Relaxed structures from a DFT study of BH adsorbed on Cu(111)

They can include metastable forms and reference structures, such as a clean host or a free molecule. Learned potentials proposed many of the starting structures, and made any amorphous part.

A slab (BCu64H), relaxed in rev-vdW-DF2 with the first 32 atoms held:
66
Lattice="10.2041 0 0 -5.102 8.837 0 0 0 22.5" pbc="T T F"
Cu 1.276 0.736 6
Cu 3.826 0.736 6
Cu 6.378 0.736 6
Cu 8.929 0.736 6
Cu 0 2.946 6
Cu 2.551 2.946 6
Cu 5.102 2.946 6
Cu 7.653 2.946 6
Cu -1.276 5.155 6
Cu 1.275 5.155 6
Cu 3.826 5.155 6
Cu 6.378 5.155 6
Cu -2.551 7.364 6
Cu 0 7.364 6
Cu 2.551 7.364 6
Cu 5.102 7.364 6
Cu 0 0 8.083
Cu 2.551 0 8.083
Cu 5.102 0 8.083
Cu 7.653 0 8.083
Cu -1.276 2.209 8.083
Cu 1.275 2.209 8.083
Cu 3.826 2.209 8.083
Cu 6.378 2.209 8.083
Cu -2.551 4.418 8.083
Cu 0 4.418 8.083
Cu 2.551 4.418 8.083
Cu 5.102 4.418 8.083
Cu -3.827 6.628 8.083
Cu -1.276 6.628 8.083
Cu 1.276 6.628 8.083
Cu 3.826 6.628 8.083
Cu 2.52 1.49 10.139
Cu 5.071 1.491 10.134
Cu 3.797 3.7 10.139
Cu -2.583 5.91 10.143
Cu -0.028 1.491 10.156
Cu 7.617 1.492 10.158
Cu -1.309 3.702 10.15
Cu 1.254 3.694 10.153
Cu 6.337 3.702 10.156
Cu -0.034 5.91 10.15
Cu 2.522 5.906 10.156
Cu 5.07 5.909 10.158
Cu -3.858 8.119 10.158
Cu -1.313 8.126 10.156
Cu 1.241 8.122 10.158
Cu 3.796 8.118 10.156
Cu 1.235 0.759 12.229
Cu 6.332 0.762 12.234
Cu 8.888 0.759 12.214
Cu -0.045 2.973 12.21
Cu 7.615 2.973 12.211
Cu -1.318 5.179 12.217
Cu 1.229 5.18 12.21
Cu 3.786 5.179 12.229
Cu 6.343 5.185 12.215
Cu -2.594 7.379 12.215
Cu -0.043 7.383 12.211
Cu 2.511 7.388 12.214
Cu 5.06 7.388 12.22
Cu 3.783 0.743 12.25
Cu 2.497 2.977 12.264
Cu 5.074 2.98 12.25
B 3.801 2.224 13.621
H 3.787 2.232 14.82

A slab (BCu64H), relaxed in rev-vdW-DF2 with the first 32 atoms held:
66
Lattice="10.2041 0 0 -5.102 8.837 0 0 0 22.5" pbc="T T F"
Cu 1.276 0.736 6
Cu 3.826 0.736 6
Cu 6.378 0.736 6
Cu 8.929 0.736 6
Cu 0 2.946 6
Cu 2.551 2.946 6
Cu 5.102 2.946 6
Cu 7.653 2.946 6
Cu -1.276 5.155 6
Cu 1.275 5.155 6
Cu 3.826 5.155 6
Cu 6.378 5.155 6
Cu -2.551 7.364 6
Cu 0 7.364 6
Cu 2.551 7.364 6
Cu 5.102 7.364 6
Cu 0 0 8.083
Cu 2.551 0 8.083
Cu 5.102 0 8.083
Cu 7.653 0 8.083
Cu -1.276 2.209 8.083
Cu 1.275 2.209 8.083
Cu 3.826 2.209 8.083
Cu 6.378 2.209 8.083
Cu -2.551 4.418 8.083
Cu 0 4.418 8.083
Cu 2.551 4.418 8.083
Cu 5.102 4.418 8.083
Cu -3.827 6.628 8.083
Cu -1.276 6.628 8.083
Cu 1.276 6.628 8.083
Cu 3.826 6.628 8.083
Cu 2.517 1.493 10.15
Cu 7.623 1.491 10.139
Cu 1.243 3.701 10.143
Cu 3.792 3.701 10.15
Cu 1.245 8.117 10.139
Cu 3.795 8.119 10.134
Cu -0.041 1.493 10.156
Cu 5.081 1.485 10.153
Cu -1.308 3.7 10.157
Cu 6.348 3.697 10.156
Cu -2.582 5.909 10.156
Cu -0.032 5.91 10.158
Cu 2.513 5.917 10.156
Cu 5.067 5.913 10.158
Cu -3.863 8.12 10.158
Cu -1.304 8.119 10.156
Cu 1.237 0.764 12.211
Cu 3.78 0.764 12.21
Cu -0.035 2.976 12.215
Cu 2.508 2.97 12.216
Cu 5.055 2.971 12.21
Cu 7.613 2.97 12.228
Cu -1.318 5.179 12.22
Cu 1.232 5.17 12.215
Cu 3.783 5.174 12.211
Cu 6.337 5.179 12.214
Cu -2.592 7.387 12.214
Cu -0.041 7.387 12.228
Cu 2.507 7.372 12.25
Cu 5.056 7.391 12.234
Cu 6.323 0.768 12.263
Cu 8.9 0.771 12.25
B 7.627 0.015 13.621
H 7.61 0.024 14.82

A slab (BCu64H), relaxed in rev-vdW-DF2 with the first 32 atoms held:
66
Lattice="10.2041 0 0 -5.102 8.837 0 0 0 22.5" pbc="T T F"
Cu 1.276 0.736 6
Cu 3.826 0.736 6
Cu 6.378 0.736 6
Cu 8.929 0.736 6
Cu 0 2.946 6
Cu 2.551 2.946 6
Cu 5.102 2.946 6
Cu 7.653 2.946 6
Cu -1.276 5.155 6
Cu 1.275 5.155 6
Cu 3.826 5.155 6
Cu 6.378 5.155 6
Cu -2.551 7.364 6
Cu 0 7.364 6
Cu 2.551 7.364 6
Cu 5.102 7.364 6
Cu 0 0 8.083
Cu 2.551 0 8.083
Cu 5.102 0 8.083
Cu 7.653 0 8.083
Cu -1.276 2.209 8.083
Cu 1.275 2.209 8.083
Cu 3.826 2.209 8.083
Cu 6.378 2.209 8.083
Cu -2.551 4.418 8.083
Cu 0 4.418 8.083
Cu 2.551 4.418 8.083
Cu 5.102 4.418 8.083
Cu -3.827 6.628 8.083
Cu -1.276 6.628 8.083
Cu 1.276 6.628 8.083
Cu 3.826 6.628 8.083
Cu 5.073 1.49 10.11
Cu -0.031 1.494 10.153
Cu 2.529 1.487 10.155
Cu 7.616 1.491 10.156
Cu -1.312 3.699 10.156
Cu 1.252 3.696 10.157
Cu 3.802 3.694 10.155
Cu 6.344 3.7 10.159
Cu -2.58 5.908 10.152
Cu -0.034 5.914 10.156
Cu 2.517 5.908 10.154
Cu 5.074 5.908 10.157
Cu -3.855 8.117 10.157
Cu -1.307 8.121 10.159
Cu 1.241 8.124 10.155
Cu 3.795 8.118 10.154
Cu 1.231 0.758 12.212
Cu 8.892 0.758 12.214
Cu -0.042 2.97 12.216
Cu 2.51 2.969 12.242
Cu 7.615 2.972 12.236
Cu -1.317 5.179 12.22
Cu 1.233 5.178 12.216
Cu 3.785 5.182 12.212
Cu 6.338 5.186 12.219
Cu -2.597 7.382 12.219
Cu -0.042 7.384 12.236
Cu 2.514 7.385 12.214
Cu 5.061 7.387 12.226
Cu 3.768 0.748 12.26
Cu 6.347 0.754 12.256
Cu 5.062 2.99 12.26
B 5.053 1.502 13.623
H 5.07 1.492 14.823
